Relaxed structures from a DFT study of (CH3)2NNH2 adsorbed on Ir(111) precovered with 11.6 F per nm²

They can include metastable forms and reference structures, such as a clean host or a free molecule. Learned potentials proposed many of the starting structures, and made any amorphous part.

A slab (C2F12H8Ir96N2), relaxed in rev-vdW-DF2 with the first 64 atoms held:
120
Lattice="10.9144 0 0 -5.4572 9.4522 0 0 0 27.5" pbc="T T F"
Ir 1.364 0.788 6
Ir 4.093 0.788 6
Ir 6.822 0.788 6
Ir 9.55 0.788 6
Ir 0 3.151 6
Ir 2.729 3.151 6
Ir 5.457 3.151 6
Ir 8.186 3.151 6
Ir -1.364 5.514 6
Ir 1.364 5.514 6
Ir 4.093 5.514 6
Ir 6.822 5.514 6
Ir -2.729 7.877 6
Ir 0 7.877 6
Ir 2.729 7.877 6
Ir 5.457 7.877 6
Ir 0 0 8.228
Ir 2.729 0 8.228
Ir 5.457 0 8.228
Ir 8.186 0 8.228
Ir -1.364 2.363 8.228
Ir 1.364 2.363 8.228
Ir 4.093 2.363 8.228
Ir 6.822 2.363 8.228
Ir -2.729 4.726 8.228
Ir 0 4.726 8.228
Ir 2.729 4.726 8.228
Ir 5.457 4.726 8.228
Ir -4.093 7.089 8.228
Ir -1.364 7.089 8.228
Ir 1.364 7.089 8.228
Ir 4.093 7.089 8.228
Ir 0 1.575 10.456
Ir 2.729 1.575 10.456
Ir 5.457 1.575 10.456
Ir 8.186 1.575 10.456
Ir -1.364 3.938 10.456
Ir 1.364 3.938 10.456
Ir 4.093 3.938 10.456
Ir 6.822 3.938 10.456
Ir -2.729 6.301 10.456
Ir 0 6.301 10.456
Ir 2.729 6.301 10.456
Ir 5.457 6.301 10.456
Ir -4.093 8.665 10.456
Ir -1.364 8.665 10.456
Ir 1.364 8.665 10.456
Ir 4.093 8.665 10.456
Ir 1.364 0.788 12.684
Ir 4.093 0.788 12.684
Ir 6.822 0.788 12.684
Ir 9.55 0.788 12.684
Ir 0 3.151 12.684
Ir 2.729 3.151 12.684
Ir 5.457 3.151 12.684
Ir 8.186 3.151 12.684
Ir -1.364 5.514 12.684
Ir 1.364 5.514 12.684
Ir 4.093 5.514 12.684
Ir 6.822 5.514 12.684
Ir -2.729 7.877 12.684
Ir 0 7.877 12.684
Ir 2.729 7.877 12.684
Ir 5.457 7.877 12.684
Ir 9.552 2.335 14.915
Ir 1.367 2.352 14.946
Ir 4.101 2.351 14.948
Ir 0.024 4.73 14.909
Ir 2.73 4.724 14.942
Ir 5.443 4.712 14.9
Ir 8.182 4.713 14.853
Ir -1.335 7.103 14.903
Ir 4.089 7.093 14.935
Ir 6.812 7.095 14.886
Ir -2.722 9.447 14.946
Ir 5.46 9.445 14.949
Ir 5.473 0.003 14.955
Ir 8.19 0 14.966
Ir 6.827 2.374 14.963
Ir 1.379 7.093 14.951
Ir -1.388 3.951 17.014
Ir -2.701 6.278 16.992
Ir -0.011 1.579 17.096
Ir 2.727 1.556 17.093
Ir 5.473 1.585 17.1
Ir 8.194 1.613 17.119
Ir 1.337 3.937 17.084
Ir 4.094 3.926 17.071
Ir -0.015 6.277 17.093
Ir 2.751 6.292 17.095
Ir 5.504 6.26 17.093
Ir -4.082 8.617 17.094
Ir -1.362 8.638 17.096
Ir 4.119 8.643 17.105
Ir 1.378 8.656 17.108
Ir 6.864 3.99 17.197
F 2.717 1.54 18.992
F 5.454 1.542 19.012
F -0.016 1.588 19.003
F 8.214 1.677 19.047
F 1.285 3.932 18.992
F 3.981 3.927 19.013
F -0.078 6.228 19.019
F 2.823 6.277 19.018
F -4.08 8.455 19.043
F -1.386 8.581 19.007
F 1.386 8.647 19.006
F 4.155 8.588 19.019
H -2.656 6.389 19.086
N 5.716 5.884 19.151
N 6.76 4.832 19.335
H 4.806 5.507 19.49
H 5.985 6.773 19.622
H -2.076 4.814 19.778
C -2.908 5.526 19.754
H 5.492 3.343 20.197
C 6.411 3.878 20.432
H 7.239 3.162 20.496
H -3.052 5.98 20.75
H 6.316 4.446 21.372

A slab (C2F12H8Ir96N2), relaxed in rev-vdW-DF2 with the first 64 atoms held:
120
Lattice="10.9144 0 0 -5.4572 9.4522 0 0 0 27.5" pbc="T T F"
Ir 1.364 0.788 6
Ir 4.093 0.788 6
Ir 6.822 0.788 6
Ir 9.55 0.788 6
Ir 0 3.151 6
Ir 2.729 3.151 6
Ir 5.457 3.151 6
Ir 8.186 3.151 6
Ir -1.364 5.514 6
Ir 1.364 5.514 6
Ir 4.093 5.514 6
Ir 6.822 5.514 6
Ir -2.729 7.877 6
Ir 0 7.877 6
Ir 2.729 7.877 6
Ir 5.457 7.877 6
Ir 0 0 8.228
Ir 2.729 0 8.228
Ir 5.457 0 8.228
Ir 8.186 0 8.228
Ir -1.364 2.363 8.228
Ir 1.364 2.363 8.228
Ir 4.093 2.363 8.228
Ir 6.822 2.363 8.228
Ir -2.729 4.726 8.228
Ir 0 4.726 8.228
Ir 2.729 4.726 8.228
Ir 5.457 4.726 8.228
Ir -4.093 7.089 8.228
Ir -1.364 7.089 8.228
Ir 1.364 7.089 8.228
Ir 4.093 7.089 8.228
Ir 0 1.575 10.456
Ir 2.729 1.575 10.456
Ir 5.457 1.575 10.456
Ir 8.186 1.575 10.456
Ir -1.364 3.938 10.456
Ir 1.364 3.938 10.456
Ir 4.093 3.938 10.456
Ir 6.822 3.938 10.456
Ir -2.729 6.301 10.456
Ir 0 6.301 10.456
Ir 2.729 6.301 10.456
Ir 5.457 6.301 10.456
Ir -4.093 8.665 10.456
Ir -1.364 8.665 10.456
Ir 1.364 8.665 10.456
Ir 4.093 8.665 10.456
Ir 1.364 0.788 12.684
Ir 4.093 0.788 12.684
Ir 6.822 0.788 12.684
Ir 9.55 0.788 12.684
Ir 0 3.151 12.684
Ir 2.729 3.151 12.684
Ir 5.457 3.151 12.684
Ir 8.186 3.151 12.684
Ir -1.364 5.514 12.684
Ir 1.364 5.514 12.684
Ir 4.093 5.514 12.684
Ir 6.822 5.514 12.684
Ir -2.729 7.877 12.684
Ir 0 7.877 12.684
Ir 2.729 7.877 12.684
Ir 5.457 7.877 12.684
Ir 4.108 2.349 14.945
Ir 1.384 2.363 14.914
Ir 9.535 2.357 14.908
Ir -2.716 4.712 14.899
Ir 0.011 4.721 14.937
Ir 2.731 4.727 14.938
Ir 5.45 4.713 14.903
Ir -1.338 7.097 14.915
Ir 4.083 7.09 14.924
Ir 6.82 7.083 14.89
Ir -2.721 9.445 14.94
Ir 5.457 9.431 14.913
Ir 5.471 0.004 14.956
Ir 8.188 0 14.957
Ir 6.823 2.376 14.968
Ir 1.374 7.089 14.95
Ir 0.002 1.557 17.028
Ir -2.709 6.3 17.018
Ir 2.711 1.555 17.09
Ir 5.471 1.587 17.105
Ir 8.203 1.584 17.111
Ir -1.357 3.907 17.077
Ir 1.363 3.917 17.082
Ir 4.1 3.921 17.072
Ir -0.005 6.285 17.093
Ir 2.751 6.294 17.087
Ir 5.484 6.275 17.083
Ir -4.098 8.644 17.089
Ir -1.366 8.649 17.095
Ir 1.377 8.656 17.105
Ir 4.124 8.659 17.101
Ir 6.85 4.004 17.19
F 2.663 1.534 18.998
F 5.457 1.561 19.017
F 8.205 1.571 19.032
F -1.241 3.722 19.009
F 1.358 3.887 18.987
F 4.005 3.903 19.02
F -0.042 6.261 19.008
F 2.818 6.278 19.012
H -2.816 6.63 18.996
F -4.117 8.522 19.045
F -1.393 8.596 19.009
F 1.381 8.641 19.003
F 4.169 8.618 19.026
N 5.629 5.914 19.137
N 6.746 4.955 19.338
H 4.74 5.46 19.442
H 5.807 6.811 19.63
C -2.997 5.779 19.718
H -2.107 5.156 19.819
H 5.609 3.381 20.218
C 6.49 3.985 20.442
H 7.374 3.337 20.491
H -3.217 6.326 20.652
H 6.364 4.541 21.385

A slab (C2F12H8Ir96N2), relaxed in rev-vdW-DF2 with the first 64 atoms held:
120
Lattice="10.9144 0 0 -5.4572 9.4522 0 0 0 27.5" pbc="T T F"
Ir 1.364 0.788 6
Ir 4.093 0.788 6
Ir 6.822 0.788 6
Ir 9.55 0.788 6
Ir 0 3.151 6
Ir 2.729 3.151 6
Ir 5.457 3.151 6
Ir 8.186 3.151 6
Ir -1.364 5.514 6
Ir 1.364 5.514 6
Ir 4.093 5.514 6
Ir 6.822 5.514 6
Ir -2.729 7.877 6
Ir 0 7.877 6
Ir 2.729 7.877 6
Ir 5.457 7.877 6
Ir 0 0 8.228
Ir 2.729 0 8.228
Ir 5.457 0 8.228
Ir 8.186 0 8.228
Ir -1.364 2.363 8.228
Ir 1.364 2.363 8.228
Ir 4.093 2.363 8.228
Ir 6.822 2.363 8.228
Ir -2.729 4.726 8.228
Ir 0 4.726 8.228
Ir 2.729 4.726 8.228
Ir 5.457 4.726 8.228
Ir -4.093 7.089 8.228
Ir -1.364 7.089 8.228
Ir 1.364 7.089 8.228
Ir 4.093 7.089 8.228
Ir 0 1.575 10.456
Ir 2.729 1.575 10.456
Ir 5.457 1.575 10.456
Ir 8.186 1.575 10.456
Ir -1.364 3.938 10.456
Ir 1.364 3.938 10.456
Ir 4.093 3.938 10.456
Ir 6.822 3.938 10.456
Ir -2.729 6.301 10.456
Ir 0 6.301 10.456
Ir 2.729 6.301 10.456
Ir 5.457 6.301 10.456
Ir -4.093 8.665 10.456
Ir -1.364 8.665 10.456
Ir 1.364 8.665 10.456
Ir 4.093 8.665 10.456
Ir 1.364 0.788 12.684
Ir 4.093 0.788 12.684
Ir 6.822 0.788 12.684
Ir 9.55 0.788 12.684
Ir 0 3.151 12.684
Ir 2.729 3.151 12.684
Ir 5.457 3.151 12.684
Ir 8.186 3.151 12.684
Ir -1.364 5.514 12.684
Ir 1.364 5.514 12.684
Ir 4.093 5.514 12.684
Ir 6.822 5.514 12.684
Ir -2.729 7.877 12.684
Ir 0 7.877 12.684
Ir 2.729 7.877 12.684
Ir 5.457 7.877 12.684
Ir 5.46 0.004 14.934
Ir 8.204 0 14.946
Ir 1.358 2.347 14.876
Ir -1.36 2.36 14.944
Ir 4.12 2.368 14.909
Ir 6.838 2.365 14.949
Ir -2.724 4.728 14.948
Ir -0.006 4.734 14.889
Ir 2.752 4.727 14.896
Ir 5.471 4.735 14.949
Ir -1.371 7.09 14.923
Ir 1.372 7.103 14.903
Ir -2.726 9.424 14.914
Ir 4.086 7.077 14.97
Ir 6.819 7.082 14.962
Ir 5.462 9.438 14.95
Ir 2.732 1.589 17.022
Ir 1.394 3.902 17.011
Ir 0.045 1.585 17.098
Ir 5.441 1.578 17.081
Ir 8.212 1.582 17.094
Ir -1.316 3.949 17.089
Ir 4.085 3.93 17.09
Ir 6.843 3.943 17.097
Ir -2.695 6.299 17.1
Ir 0.039 6.296 17.079
Ir 5.443 6.297 17.115
Ir -4.068 8.677 17.106
Ir -1.359 8.671 17.083
Ir 1.378 8.671 17.065
Ir 4.096 8.651 17.104
Ir 2.678 6.246 17.192
F 5.408 1.577 18.988
F 8.227 1.596 18.993
F 0.154 1.654 19.024
F 4.202 3.9 19.023
F 6.871 3.941 18.994
F -1.23 4.025 19.035
F -2.621 6.301 19.016
F 5.439 6.305 19.028
F -1.313 8.629 19.016
F -4.034 8.703 19.012
F 4.117 8.678 19.016
F 1.335 8.778 19.01
H 1.076 3.858 19.075
N 0.398 6.372 19.137
N 1.781 5.889 19.376
H 0.334 7.37 19.432
H -0.3 5.772 19.621
C 1.634 4.482 19.821
H 2.617 4.051 20.008
H 2.574 7.688 20.205
H 3.487 6.188 20.53
C 2.485 6.631 20.46
H 0.997 4.45 20.721
H 1.935 6.495 21.405

A slab (C2F12H8Ir96N2), relaxed in rev-vdW-DF2 with the first 64 atoms held:
120
Lattice="10.9144 0 0 -5.4572 9.4522 0 0 0 27.5" pbc="T T F"
Ir 1.364 0.788 6
Ir 4.093 0.788 6
Ir 6.822 0.788 6
Ir 9.55 0.788 6
Ir 0 3.151 6
Ir 2.729 3.151 6
Ir 5.457 3.151 6
Ir 8.186 3.151 6
Ir -1.364 5.514 6
Ir 1.364 5.514 6
Ir 4.093 5.514 6
Ir 6.822 5.514 6
Ir -2.729 7.877 6
Ir 0 7.877 6
Ir 2.729 7.877 6
Ir 5.457 7.877 6
Ir 0 0 8.228
Ir 2.729 0 8.228
Ir 5.457 0 8.228
Ir 8.186 0 8.228
Ir -1.364 2.363 8.228
Ir 1.364 2.363 8.228
Ir 4.093 2.363 8.228
Ir 6.822 2.363 8.228
Ir -2.729 4.726 8.228
Ir 0 4.726 8.228
Ir 2.729 4.726 8.228
Ir 5.457 4.726 8.228
Ir -4.093 7.089 8.228
Ir -1.364 7.089 8.228
Ir 1.364 7.089 8.228
Ir 4.093 7.089 8.228
Ir 0 1.575 10.456
Ir 2.729 1.575 10.456
Ir 5.457 1.575 10.456
Ir 8.186 1.575 10.456
Ir -1.364 3.938 10.456
Ir 1.364 3.938 10.456
Ir 4.093 3.938 10.456
Ir 6.822 3.938 10.456
Ir -2.729 6.301 10.456
Ir 0 6.301 10.456
Ir 2.729 6.301 10.456
Ir 5.457 6.301 10.456
Ir -4.093 8.665 10.456
Ir -1.364 8.665 10.456
Ir 1.364 8.665 10.456
Ir 4.093 8.665 10.456
Ir 1.364 0.788 12.684
Ir 4.093 0.788 12.684
Ir 6.822 0.788 12.684
Ir 9.55 0.788 12.684
Ir 0 3.151 12.684
Ir 2.729 3.151 12.684
Ir 5.457 3.151 12.684
Ir 8.186 3.151 12.684
Ir -1.364 5.514 12.684
Ir 1.364 5.514 12.684
Ir 4.093 5.514 12.684
Ir 6.822 5.514 12.684
Ir -2.729 7.877 12.684
Ir 0 7.877 12.684
Ir 2.729 7.877 12.684
Ir 5.457 7.877 12.684
Ir 2.71 0.003 14.91
Ir 5.478 0.013 14.907
Ir 9.553 2.338 14.915
Ir 1.364 2.361 14.944
Ir 4.095 2.366 14.948
Ir 6.823 2.362 14.948
Ir 0.014 4.721 14.882
Ir 2.736 4.723 14.946
Ir 8.173 4.727 14.905
Ir -1.36 7.089 14.86
Ir 1.389 7.092 14.915
Ir 5.46 4.73 14.954
Ir -4.079 7.079 14.963
Ir 4.106 7.086 14.964
Ir 2.737 9.446 14.954
Ir 5.456 9.44 14.955
Ir -1.369 3.945 17.012
Ir -1.373 8.65 17.006
Ir 5.451 1.549 17.096
Ir -0.01 1.593 17.095
Ir 2.73 1.555 17.091
Ir 8.192 1.586 17.103
Ir 1.33 3.944 17.089
Ir 4.083 3.937 17.097
Ir 6.848 3.949 17.092
Ir -0.013 6.298 17.052
Ir 2.717 6.297 17.094
Ir 5.496 6.295 17.117
Ir -4.063 8.649 17.098
Ir 1.332 8.651 17.088
Ir 4.088 8.658 17.108
Ir -2.63 6.295 17.219
F 2.74 1.523 19.004
F 5.426 1.508 19.003
F -0.033 1.634 19.004
F 8.203 1.613 19.013
F 4.064 3.935 18.995
F 6.767 3.89 19.006
F 1.191 4.015 19.048
F 2.642 6.296 19.012
F 5.534 6.298 19.03
F 1.197 8.577 19.047
F -4.158 8.709 19.01
F 4.063 8.654 19.005
N -0.247 6.296 19.099
N -1.695 6.302 19.406
H 0.226 5.433 19.459
H 0.232 7.156 19.458
H -1.718 8.425 19.62
H -1.726 4.184 19.656
C -1.994 5.095 20.216
C -1.985 7.524 20.197
H 7.847 5.077 20.423
H -3.057 7.55 20.41
H -1.409 5.139 21.15
H -1.396 7.496 21.128

A slab (C2F12H8Ir96N2), relaxed in rev-vdW-DF2 with the first 64 atoms held:
120
Lattice="10.9144 0 0 -5.4572 9.4522 0 0 0 27.5" pbc="T T F"
Ir 1.364 0.788 6
Ir 4.093 0.788 6
Ir 6.822 0.788 6
Ir 9.55 0.788 6
Ir 0 3.151 6
Ir 2.729 3.151 6
Ir 5.457 3.151 6
Ir 8.186 3.151 6
Ir -1.364 5.514 6
Ir 1.364 5.514 6
Ir 4.093 5.514 6
Ir 6.822 5.514 6
Ir -2.729 7.877 6
Ir 0 7.877 6
Ir 2.729 7.877 6
Ir 5.457 7.877 6
Ir 0 0 8.228
Ir 2.729 0 8.228
Ir 5.457 0 8.228
Ir 8.186 0 8.228
Ir -1.364 2.363 8.228
Ir 1.364 2.363 8.228
Ir 4.093 2.363 8.228
Ir 6.822 2.363 8.228
Ir -2.729 4.726 8.228
Ir 0 4.726 8.228
Ir 2.729 4.726 8.228
Ir 5.457 4.726 8.228
Ir -4.093 7.089 8.228
Ir -1.364 7.089 8.228
Ir 1.364 7.089 8.228
Ir 4.093 7.089 8.228
Ir 0 1.575 10.456
Ir 2.729 1.575 10.456
Ir 5.457 1.575 10.456
Ir 8.186 1.575 10.456
Ir -1.364 3.938 10.456
Ir 1.364 3.938 10.456
Ir 4.093 3.938 10.456
Ir 6.822 3.938 10.456
Ir -2.729 6.301 10.456
Ir 0 6.301 10.456
Ir 2.729 6.301 10.456
Ir 5.457 6.301 10.456
Ir -4.093 8.665 10.456
Ir -1.364 8.665 10.456
Ir 1.364 8.665 10.456
Ir 4.093 8.665 10.456
Ir 1.364 0.788 12.684
Ir 4.093 0.788 12.684
Ir 6.822 0.788 12.684
Ir 9.55 0.788 12.684
Ir 0 3.151 12.684
Ir 2.729 3.151 12.684
Ir 5.457 3.151 12.684
Ir 8.186 3.151 12.684
Ir -1.364 5.514 12.684
Ir 1.364 5.514 12.684
Ir 4.093 5.514 12.684
Ir 6.822 5.514 12.684
Ir -2.729 7.877 12.684
Ir 0 7.877 12.684
Ir 2.729 7.877 12.684
Ir 5.457 7.877 12.684
Ir 1.367 2.342 14.922
Ir 4.1 2.342 14.921
Ir 6.833 2.355 14.948
Ir -2.721 4.722 14.944
Ir -0.007 4.73 14.921
Ir 2.731 4.727 14.873
Ir 5.478 4.712 14.879
Ir -4.073 7.097 14.92
Ir -1.361 7.091 14.949
Ir 1.364 7.092 14.934
Ir 4.086 7.096 14.899
Ir -5.453 9.448 14.95
Ir -1.359 2.356 14.951
Ir -2.722 9.448 14.952
Ir 0.005 9.448 14.954
Ir 2.732 9.451 14.95
Ir 1.387 3.94 17.044
Ir 4.1 3.954 17.041
Ir 5.442 6.282 17.018
Ir 0.019 1.579 17.104
Ir 2.737 1.599 17.097
Ir 5.455 1.591 17.099
Ir 8.195 1.57 17.1
Ir -1.341 3.94 17.094
Ir 6.8 3.956 17.092
Ir -2.747 6.294 17.096
Ir 0.015 6.287 17.084
Ir 2.758 6.264 17.146
Ir -4.097 8.644 17.102
Ir 4.106 8.62 17.099
Ir -1.36 8.663 17.102
Ir 1.38 8.65 17.093
F 0.04 1.595 19.016
F 5.447 1.619 19.01
F 8.201 1.565 18.999
F 2.76 1.651 19.025
F -1.312 3.948 19.009
H 1.526 3.879 18.987
H 4.203 4.023 18.997
F 6.759 3.993 19.019
F -2.78 6.291 19.004
F -0.012 6.337 19.036
F -4.102 8.621 19.009
F 1.383 8.641 19.022
F -1.36 8.671 18.999
F 4.134 8.51 19.06
N 2.644 6.301 19.34
H 1.687 6.686 19.502
H 3.341 7.037 19.594
C 4.08 4.543 20.037
C 1.674 4.269 20.087
N 2.796 5.136 20.119
H 4.897 5.269 20.118
H 0.729 4.765 20.329
H 1.861 3.354 20.656
H 4.187 3.712 20.743
